Relaxed structures from a DFT study of interstitial B in SiC (P63mc); 4H polytype

They can include metastable forms, forms that only their symmetry keeps from distorting, and reference structures, such as a clean host or a free molecule. Many lattices were held, and may come from another functional. Learned potentials proposed many of the starting structures, and made any amorphous part.

A supercell with the defect (1 B, 80 C and 80 Si atoms, charge +1), relaxed in r2SCAN:
161
Lattice="-6.1558 10.6622 0 7.6948 -2.6655 -10.0772 -12.3116 -5.3311 0" pbc="T T T"
Si -3.077 -5.334 -10.072
Si 0.001 -5.334 -10.069
Si -4.619 -2.667 -10.069
Si -1.535 -2.664 -10.067
Si 1.545 -2.667 -10.07
Si -6.158 0.002 -10.072
Si -3.077 0.002 -10.068
Si 0.005 0.004 -10.067
Si 3.077 0 -10.074
Si -7.698 2.664 -10.076
Si -4.62 2.669 -10.07
Si -1.539 2.669 -10.075
Si 1.538 2.67 -10.076
C -6.159 -5.325 -8.189
C -3.077 -5.323 -8.186
C -7.692 -2.668 -8.189
C -4.616 -2.665 -8.184
C -1.535 -2.66 -8.184
C 1.544 -2.667 -8.182
C 4.635 -2.674 -8.189
C -9.197 -0.02 -8.236
C -6.15 0 -8.185
C -3.077 -0.001 -8.185
C 0.004 0.009 -8.182
C 3.081 0.003 -8.184
C -10.775 2.712 -8.235
C -7.718 2.653 -8.19
C -4.626 2.664 -8.183
C -1.546 2.661 -8.186
C 1.54 2.691 -8.189
C -6.165 5.327 -8.184
C -3.088 5.33 -8.188
C -0.04 5.311 -8.235
Si -4.619 -6.207 -7.581
Si -6.158 -3.554 -7.562
Si 0.002 -3.556 -7.558
Si -3.074 -3.549 -7.557
Si -7.687 -0.893 -7.58
Si -4.614 -0.887 -7.558
Si -1.534 -0.881 -7.556
Si 1.542 -0.886 -7.561
Si 4.621 -0.899 -7.569
Si -9.306 1.737 -7.595
Si -6.176 1.778 -7.566
Si -3.085 1.776 -7.559
Si 0.008 1.795 -7.566
Si 3.07 1.79 -7.569
Si -7.707 4.427 -7.566
Si -4.626 4.442 -7.56
Si -1.552 4.438 -7.582
Si 1.537 4.525 -7.597
Si -3.063 7.109 -7.567
Si 0.066 7.072 -7.599
B -10.771 0.886 -6.099
C -7.682 -6.232 -5.664
C -6.155 -3.552 -5.664
C -9.239 -3.534 -5.665
C -3.073 -3.546 -5.663
C -7.676 -0.9 -5.67
C -4.615 -0.888 -5.663
C -1.533 -0.878 -5.663
C 1.542 -0.886 -5.665
C -10.775 -0.799 -5.669
C -12.233 1.733 -5.672
C -9.314 1.733 -5.667
C -6.186 1.772 -5.662
C -3.092 1.775 -5.664
C 0.005 1.805 -5.664
C -7.717 4.424 -5.664
C -4.629 4.439 -5.665
C -1.566 4.431 -5.672
C -10.775 4.47 -5.67
C -6.152 7.102 -5.664
C -3.054 7.103 -5.665
Si -6.163 -5.317 -5.034
Si -10.773 -2.663 -5.02
Si -7.687 -2.676 -5.034
Si -4.614 -2.663 -5.036
Si -1.531 -2.658 -5.039
Si -6.14 -0.001 -5.033
Si -3.077 -0.001 -5.039
Si 0.007 0.009 -5.04
Si 3.076 0 -5.042
Si -13.851 2.667 -5.02
Si -7.698 2.666 -5.016
Si -4.63 2.665 -5.037
Si -1.555 2.653 -5.037
Si -10.772 2.778 -4.952
Si -9.228 5.349 -5.034
Si -6.164 5.324 -5.041
Si -3.099 5.329 -5.038
Si -0.1 5.275 -4.953
Si -4.61 7.997 -5.042
Si -9.137 -0.054 -4.949
C -9.23 -5.328 -3.158
C -4.619 -2.666 -3.151
C -3.08 0.001 -3.156
C 0.002 0.005 -3.155
C -4.622 2.664 -3.151
C -1.543 2.666 -3.151
C -6.161 5.327 -3.157
C -3.081 5.329 -3.152
C -7.694 7.999 -3.154
C -4.614 7.995 -3.156
C -10.773 -2.655 -3.145
C -7.695 -2.665 -3.147
C -12.32 -0.004 -3.117
C -9.228 -0.003 -3.114
C -6.156 -0.001 -3.146
C -13.842 2.662 -3.146
C -10.773 2.673 -3.116
C -7.703 2.661 -3.14
C -12.312 5.333 -3.147
C -9.236 5.332 -3.149
Si -10.769 -4.445 -2.522
Si -7.695 -4.442 -2.512
Si -12.32 -1.793 -2.498
Si -9.228 -1.791 -2.494
Si -6.153 -1.778 -2.512
Si -3.079 -1.775 -2.524
Si -13.869 0.89 -2.498
Si -10.773 0.889 -2.498
Si -7.677 0.892 -2.492
Si -4.613 0.888 -2.514
Si -1.543 0.886 -2.523
Si -15.391 3.558 -2.524
Si -12.321 3.567 -2.495
Si -9.224 3.568 -2.494
Si -6.153 3.557 -2.513
Si -3.084 3.551 -2.516
Si -10.772 6.224 -2.513
Si -7.693 6.221 -2.522
Si -4.623 6.216 -2.524
Si -6.154 8.887 -2.525
C -10.765 -4.438 -0.637
C -12.312 -1.779 -0.615
C -9.232 -1.777 -0.613
C -6.158 -1.777 -0.62
C -13.852 0.889 -0.615
C -10.772 0.888 -0.617
C -7.691 0.891 -0.61
C -4.616 0.889 -0.622
C -1.543 0.891 -0.636
C -15.382 3.555 -0.637
C -12.311 3.555 -0.613
C -9.232 3.555 -0.613
C -6.156 3.556 -0.621
C -3.079 3.554 -0.624
C -13.851 6.22 -0.622
C -10.774 6.219 -0.621
C -7.696 6.215 -0.635
C -4.617 6.214 -0.638
C -9.24 8.888 -0.636
C -6.155 8.886 -0.633
Si -3.075 -0.001 0
Si 0.001 0.013 -0.027
Si -1.544 2.662 0.001
Si -3.083 5.328 0
Si -10.773 7.998 -0.001
Si -7.706 7.993 -0.027
Si -4.607 7.99 -0.029
